Relaxed structures from a DFT study of Cp adsorbed on Mo/N-terminated β-Mo2N(001)

They can include metastable forms and reference structures, such as a clean host or a free molecule. Learned potentials proposed many of the starting structures, and made any amorphous part.

A slab (C5H5Mo72N36), relaxed in rev-vdW-DF2 with the first 72 atoms held:
118
Lattice="12.0037 0 0 -3.0009 9.0027 0 0 0 27.5" pbc="T T F"
Mo 1.511 1.5 6
Mo 7.512 1.5 6
Mo -1.49 4.501 6
Mo 4.511 4.501 6
Mo 1.51 7.502 6
Mo 7.512 7.502 6
N 0.01 0 6.094
N 6.012 0 6.094
N 3.011 3.001 6.094
N 9.013 3.001 6.094
N 0.01 6.002 6.094
N 6.012 6.002 6.094
Mo 4.511 1.5 6.189
Mo 10.513 1.5 6.189
Mo 1.511 4.501 6.189
Mo 7.512 4.501 6.189
Mo -1.49 7.502 6.189
Mo 4.511 7.502 6.189
Mo 3.011 0 7.997
Mo 9.013 0 7.997
Mo 0.01 3.001 7.997
Mo 6.012 3.001 7.997
Mo 3.011 6.002 7.997
Mo 9.013 6.002 7.997
N 1.511 1.5 8.091
N 7.512 1.5 8.091
N -1.49 4.501 8.091
N 4.511 4.501 8.091
N 1.51 7.502 8.091
N 7.512 7.502 8.091
Mo 0.01 0 8.185
Mo 6.012 0 8.185
Mo 3.011 3.001 8.185
Mo 9.013 3.001 8.185
Mo 0.01 6.002 8.185
Mo 6.012 6.002 8.185
Mo 4.511 1.5 9.993
Mo 10.513 1.5 9.993
Mo 1.511 4.501 9.993
Mo 7.512 4.501 9.993
Mo -1.49 7.502 9.993
Mo 4.511 7.502 9.993
N 3.011 0 10.088
N 9.013 0 10.088
N 0.01 3.001 10.088
N 6.012 3.001 10.088
N 3.011 6.002 10.088
N 9.013 6.002 10.088
Mo 1.511 1.5 10.182
Mo 7.512 1.5 10.182
Mo -1.49 4.501 10.182
Mo 4.511 4.501 10.182
Mo 1.51 7.502 10.182
Mo 7.512 7.502 10.182
Mo 0.01 0 11.99
Mo 6.012 0 11.99
Mo 3.011 3.001 11.99
Mo 9.013 3.001 11.99
Mo 0.01 6.002 11.99
Mo 6.012 6.002 11.99
N 4.511 1.5 12.084
N 10.513 1.5 12.084
N 1.511 4.501 12.084
N 7.512 4.501 12.084
N -1.49 7.502 12.084
N 4.511 7.502 12.084
Mo 3.011 0 12.178
Mo 9.013 0 12.178
Mo 0.01 3.001 12.178
Mo 6.012 3.001 12.178
Mo 3.011 6.002 12.178
Mo 9.013 6.002 12.178
N 9.003 3.007 14.038
N -2.984 8.995 14.044
N 6.012 0.002 14.059
Mo 1.505 1.497 14.142
Mo 7.517 1.524 14.145
N 3.008 2.998 14.056
N 0.022 5.988 14.057
N 6.006 6.008 14.061
Mo 10.5 1.502 14.24
Mo 4.5 4.517 14.159
Mo 10.502 4.477 14.156
Mo 1.52 7.494 14.16
Mo 7.521 7.516 14.166
Mo 4.514 1.502 14.258
Mo 1.534 4.513 14.26
Mo 7.523 4.513 14.265
Mo -1.492 7.485 14.255
Mo 4.475 7.479 14.253
Mo 9.035 0.061 16.01
Mo 5.979 3.008 15.975
Mo 0.015 6.037 16.048
Mo 3.005 5.997 15.982
Mo 9.016 6.026 15.991
Mo 0.021 8.992 15.981
Mo 11.983 0.052 16.076
Mo -0.04 2.943 16.089
Mo 9.085 2.914 16.142
Mo 3.075 3.022 16.05
Mo 6.012 5.993 16.052
Mo 2.968 8.978 16.054
N 1.603 1.498 16.252
N 7.419 1.52 16.253
N -1.498 4.551 16.253
N 7.503 7.499 16.302
N 4.514 4.539 16.359
N 1.514 7.482 16.357
C 9.764 1.376 17.835
C 11.24 1.363 17.824
H 9.189 0.435 18.101
H 11.795 0.439 18.18
C -0.328 2.637 18.414
C 9.343 2.623 18.479
H 0.672 2.833 18.803
C 10.515 3.332 18.83
H 8.352 2.821 18.886
H 10.523 4.3 19.33

A slab (C5H5Mo72N36), relaxed in rev-vdW-DF2 with the first 72 atoms held:
118
Lattice="12.0037 0 0 -3.0009 9.0027 0 0 0 27.5" pbc="T T F"
Mo 1.511 1.5 6
Mo 7.512 1.5 6
Mo -1.49 4.501 6
Mo 4.511 4.501 6
Mo 1.51 7.502 6
Mo 7.512 7.502 6
N 0.01 0 6.094
N 6.012 0 6.094
N 3.011 3.001 6.094
N 9.013 3.001 6.094
N 0.01 6.002 6.094
N 6.012 6.002 6.094
Mo 4.511 1.5 6.189
Mo 10.513 1.5 6.189
Mo 1.511 4.501 6.189
Mo 7.512 4.501 6.189
Mo -1.49 7.502 6.189
Mo 4.511 7.502 6.189
Mo 3.011 0 7.997
Mo 9.013 0 7.997
Mo 0.01 3.001 7.997
Mo 6.012 3.001 7.997
Mo 3.011 6.002 7.997
Mo 9.013 6.002 7.997
N 1.511 1.5 8.091
N 7.512 1.5 8.091
N -1.49 4.501 8.091
N 4.511 4.501 8.091
N 1.51 7.502 8.091
N 7.512 7.502 8.091
Mo 0.01 0 8.185
Mo 6.012 0 8.185
Mo 3.011 3.001 8.185
Mo 9.013 3.001 8.185
Mo 0.01 6.002 8.185
Mo 6.012 6.002 8.185
Mo 4.511 1.5 9.993
Mo 10.513 1.5 9.993
Mo 1.511 4.501 9.993
Mo 7.512 4.501 9.993
Mo -1.49 7.502 9.993
Mo 4.511 7.502 9.993
N 3.011 0 10.088
N 9.013 0 10.088
N 0.01 3.001 10.088
N 6.012 3.001 10.088
N 3.011 6.002 10.088
N 9.013 6.002 10.088
Mo 1.511 1.5 10.182
Mo 7.512 1.5 10.182
Mo -1.49 4.501 10.182
Mo 4.511 4.501 10.182
Mo 1.51 7.502 10.182
Mo 7.512 7.502 10.182
Mo 0.01 0 11.99
Mo 6.012 0 11.99
Mo 3.011 3.001 11.99
Mo 9.013 3.001 11.99
Mo 0.01 6.002 11.99
Mo 6.012 6.002 11.99
N 4.511 1.5 12.084
N 10.513 1.5 12.084
N 1.511 4.501 12.084
N 7.512 4.501 12.084
N -1.49 7.502 12.084
N 4.511 7.502 12.084
Mo 3.011 0 12.178
Mo 9.013 0 12.178
Mo 0.01 3.001 12.178
Mo 6.012 3.001 12.178
Mo 3.011 6.002 12.178
Mo 9.013 6.002 12.178
N 0.008 0.006 14.041
N 0.015 6.008 14.037
N 6.016 0.006 14.055
Mo 1.503 1.498 14.146
N 3.015 3.001 14.06
N 9.002 3.016 14.059
N 6.012 6.006 14.058
Mo 1.506 7.497 14.128
Mo 7.506 7.52 14.143
Mo 7.503 1.506 14.161
Mo -1.491 4.525 14.152
Mo 4.517 4.49 14.161
Mo 4.534 1.52 14.257
Mo 10.504 1.51 14.254
Mo 1.496 4.499 14.27
Mo 7.5 4.5 14.266
Mo -1.468 7.508 14.273
Mo 4.519 7.511 14.263
Mo 6.034 0.008 16.049
Mo 9.007 0.01 15.984
Mo 0.006 2.98 15.984
Mo 6.011 3.008 15.98
Mo 9 2.956 16.049
Mo 3.033 5.999 15.971
Mo 9.076 6.072 16.044
Mo -0.037 8.934 16.014
Mo 3.004 3.028 16.052
Mo 0.005 5.967 16.111
Mo 5.966 5.987 16.054
Mo -2.986 8.987 16.083
N 1.556 7.479 16.228
N 1.514 1.522 16.273
N 10.499 4.437 16.253
N 7.441 7.508 16.262
N 7.492 1.506 16.351
N 4.51 4.481 16.354
C -2.191 7.913 17.983
C -0.758 8.166 18.11
C 9.553 6.508 18.277
H 9.053 8.7 18.258
H 2.61 0.115 18.521
C -0.157 6.888 18.474
C -1.158 5.923 18.575
H 8.626 6.147 18.73
H 0.883 6.748 18.767
H -1.006 4.892 18.891

A slab (C5H5Mo72N36), relaxed in rev-vdW-DF2 with the first 72 atoms held:
118
Lattice="12.0037 0 0 -3.0009 9.0027 0 0 0 27.5" pbc="T T F"
Mo 1.511 1.5 6
Mo 7.512 1.5 6
Mo -1.49 4.501 6
Mo 4.511 4.501 6
Mo 1.51 7.502 6
Mo 7.512 7.502 6
N 0.01 0 6.094
N 6.012 0 6.094
N 3.011 3.001 6.094
N 9.013 3.001 6.094
N 0.01 6.002 6.094
N 6.012 6.002 6.094
Mo 4.511 1.5 6.189
Mo 10.513 1.5 6.189
Mo 1.511 4.501 6.189
Mo 7.512 4.501 6.189
Mo -1.49 7.502 6.189
Mo 4.511 7.502 6.189
Mo 3.011 0 7.997
Mo 9.013 0 7.997
Mo 0.01 3.001 7.997
Mo 6.012 3.001 7.997
Mo 3.011 6.002 7.997
Mo 9.013 6.002 7.997
N 1.511 1.5 8.091
N 7.512 1.5 8.091
N -1.49 4.501 8.091
N 4.511 4.501 8.091
N 1.51 7.502 8.091
N 7.512 7.502 8.091
Mo 0.01 0 8.185
Mo 6.012 0 8.185
Mo 3.011 3.001 8.185
Mo 9.013 3.001 8.185
Mo 0.01 6.002 8.185
Mo 6.012 6.002 8.185
Mo 4.511 1.5 9.993
Mo 10.513 1.5 9.993
Mo 1.511 4.501 9.993
Mo 7.512 4.501 9.993
Mo -1.49 7.502 9.993
Mo 4.511 7.502 9.993
N 3.011 0 10.088
N 9.013 0 10.088
N 0.01 3.001 10.088
N 6.012 3.001 10.088
N 3.011 6.002 10.088
N 9.013 6.002 10.088
Mo 1.511 1.5 10.182
Mo 7.512 1.5 10.182
Mo -1.49 4.501 10.182
Mo 4.511 4.501 10.182
Mo 1.51 7.502 10.182
Mo 7.512 7.502 10.182
Mo 0.01 0 11.99
Mo 6.012 0 11.99
Mo 3.011 3.001 11.99
Mo 9.013 3.001 11.99
Mo 0.01 6.002 11.99
Mo 6.012 6.002 11.99
N 4.511 1.5 12.084
N 10.513 1.5 12.084
N 1.511 4.501 12.084
N 7.512 4.501 12.084
N -1.49 7.502 12.084
N 4.511 7.502 12.084
Mo 3.011 0 12.178
Mo 9.013 0 12.178
Mo 0.01 3.001 12.178
Mo 6.012 3.001 12.178
Mo 3.011 6.002 12.178
Mo 9.013 6.002 12.178
N 3.016 3.007 14.038
N 0.007 6.007 14.041
N -0.001 0.015 14.059
N 6.016 -0.001 14.06
N 9.013 3.005 14.058
Mo -1.496 4.518 14.142
Mo 4.506 4.497 14.127
N 6.016 6.007 14.055
Mo 1.503 7.501 14.146
Mo 1.51 1.524 14.151
Mo 7.519 1.491 14.161
Mo 7.503 7.508 14.161
Mo 4.497 1.498 14.27
Mo 10.501 1.5 14.266
Mo 1.531 4.505 14.272
Mo 7.521 4.511 14.264
Mo -1.499 7.513 14.254
Mo 4.533 7.521 14.257
Mo 9.012 0.006 15.98
Mo 6.034 2.997 15.971
Mo 0.076 3.074 16.044
Mo 2.964 5.932 16.013
Mo 6.036 6.01 16.049
Mo 9.008 6.012 15.984
Mo 0.007 8.982 15.983
Mo 8.999 8.961 16.049
Mo 6.005 0.029 16.052
Mo 3.007 2.965 16.112
Mo 8.97 2.986 16.054
Mo 0.017 5.991 16.083
N 4.558 4.479 16.226
N 1.496 1.435 16.253
N 10.445 4.508 16.262
N 1.517 7.525 16.274
N 7.513 1.481 16.354
N 7.494 7.508 16.352
C 0.821 4.925 17.985
C 2.252 5.185 18.119
C 0.567 3.517 18.271
H 0.056 5.706 18.259
C 2.859 3.909 18.475
H 2.613 6.135 18.538
C 1.865 2.937 18.565
H -0.354 3.154 18.732
H 3.901 3.773 18.763
H 2.021 1.906 18.878

A slab (C5H5Mo72N36), relaxed in rev-vdW-DF2 with the first 72 atoms held:
118
Lattice="12.0037 0 0 -3.0009 9.0027 0 0 0 27.5" pbc="T T F"
Mo 1.511 1.5 6
Mo 7.512 1.5 6
Mo -1.49 4.501 6
Mo 4.511 4.501 6
Mo 1.51 7.502 6
Mo 7.512 7.502 6
N 0.01 0 6.094
N 6.012 0 6.094
N 3.011 3.001 6.094
N 9.013 3.001 6.094
N 0.01 6.002 6.094
N 6.012 6.002 6.094
Mo 4.511 1.5 6.189
Mo 10.513 1.5 6.189
Mo 1.511 4.501 6.189
Mo 7.512 4.501 6.189
Mo -1.49 7.502 6.189
Mo 4.511 7.502 6.189
Mo 3.011 0 7.997
Mo 9.013 0 7.997
Mo 0.01 3.001 7.997
Mo 6.012 3.001 7.997
Mo 3.011 6.002 7.997
Mo 9.013 6.002 7.997
N 1.511 1.5 8.091
N 7.512 1.5 8.091
N -1.49 4.501 8.091
N 4.511 4.501 8.091
N 1.51 7.502 8.091
N 7.512 7.502 8.091
Mo 0.01 0 8.185
Mo 6.012 0 8.185
Mo 3.011 3.001 8.185
Mo 9.013 3.001 8.185
Mo 0.01 6.002 8.185
Mo 6.012 6.002 8.185
Mo 4.511 1.5 9.993
Mo 10.513 1.5 9.993
Mo 1.511 4.501 9.993
Mo 7.512 4.501 9.993
Mo -1.49 7.502 9.993
Mo 4.511 7.502 9.993
N 3.011 0 10.088
N 9.013 0 10.088
N 0.01 3.001 10.088
N 6.012 3.001 10.088
N 3.011 6.002 10.088
N 9.013 6.002 10.088
Mo 1.511 1.5 10.182
Mo 7.512 1.5 10.182
Mo -1.49 4.501 10.182
Mo 4.511 4.501 10.182
Mo 1.51 7.502 10.182
Mo 7.512 7.502 10.182
Mo 0.01 0 11.99
Mo 6.012 0 11.99
Mo 3.011 3.001 11.99
Mo 9.013 3.001 11.99
Mo 0.01 6.002 11.99
Mo 6.012 6.002 11.99
N 4.511 1.5 12.084
N 10.513 1.5 12.084
N 1.511 4.501 12.084
N 7.512 4.501 12.084
N -1.49 7.502 12.084
N 4.511 7.502 12.084
Mo 3.011 0 12.178
Mo 9.013 0 12.178
Mo 0.01 3.001 12.178
Mo 6.012 3.001 12.178
Mo 3.011 6.002 12.178
Mo 9.013 6.002 12.178
N 9.008 2.995 14.037
N -2.988 8.998 14.042
Mo 1.518 1.483 14.142
Mo 7.516 1.506 14.127
N 3.012 2.997 14.058
N 0.022 5.986 14.058
N 6.008 6.003 14.06
Mo 7.521 7.504 14.145
N 3.007 8.997 14.055
Mo -1.49 4.478 14.151
Mo 4.507 4.512 14.161
Mo 1.521 7.496 14.161
Mo 4.502 1.491 14.264
Mo 10.491 1.495 14.271
Mo 1.524 4.503 14.266
Mo 7.527 4.505 14.27
Mo -1.48 7.492 14.253
Mo 4.488 7.483 14.256
Mo 9.062 0.073 16.015
Mo -0.056 2.928 16.049
Mo 5.99 3.005 15.971
Mo 0.023 6.046 16.049
Mo 3.013 5.996 15.98
Mo 9.017 6.024 15.983
Mo 0.016 8.991 15.985
Mo 2.989 8.997 16.049
Mo 0.005 0.019 16.083
Mo 3.055 3.019 16.054
Mo 9.016 3.038 16.111
Mo 6.02 5.978 16.052
N 7.467 1.524 16.228
N 1.586 1.495 16.262
N -1.476 4.568 16.252
N 7.509 7.483 16.274
N 4.514 4.523 16.354
N 1.532 7.496 16.352
C 11.223 1.111 17.962
C 9.787 0.851 18.094
H -0.023 0.326 18.251
C -0.523 2.517 18.273
C 9.185 2.128 18.468
H 6.436 8.907 18.532
C 10.184 3.093 18.575
H 0.397 2.869 18.747
H 8.146 2.265 18.766
H 10.029 4.123 18.896
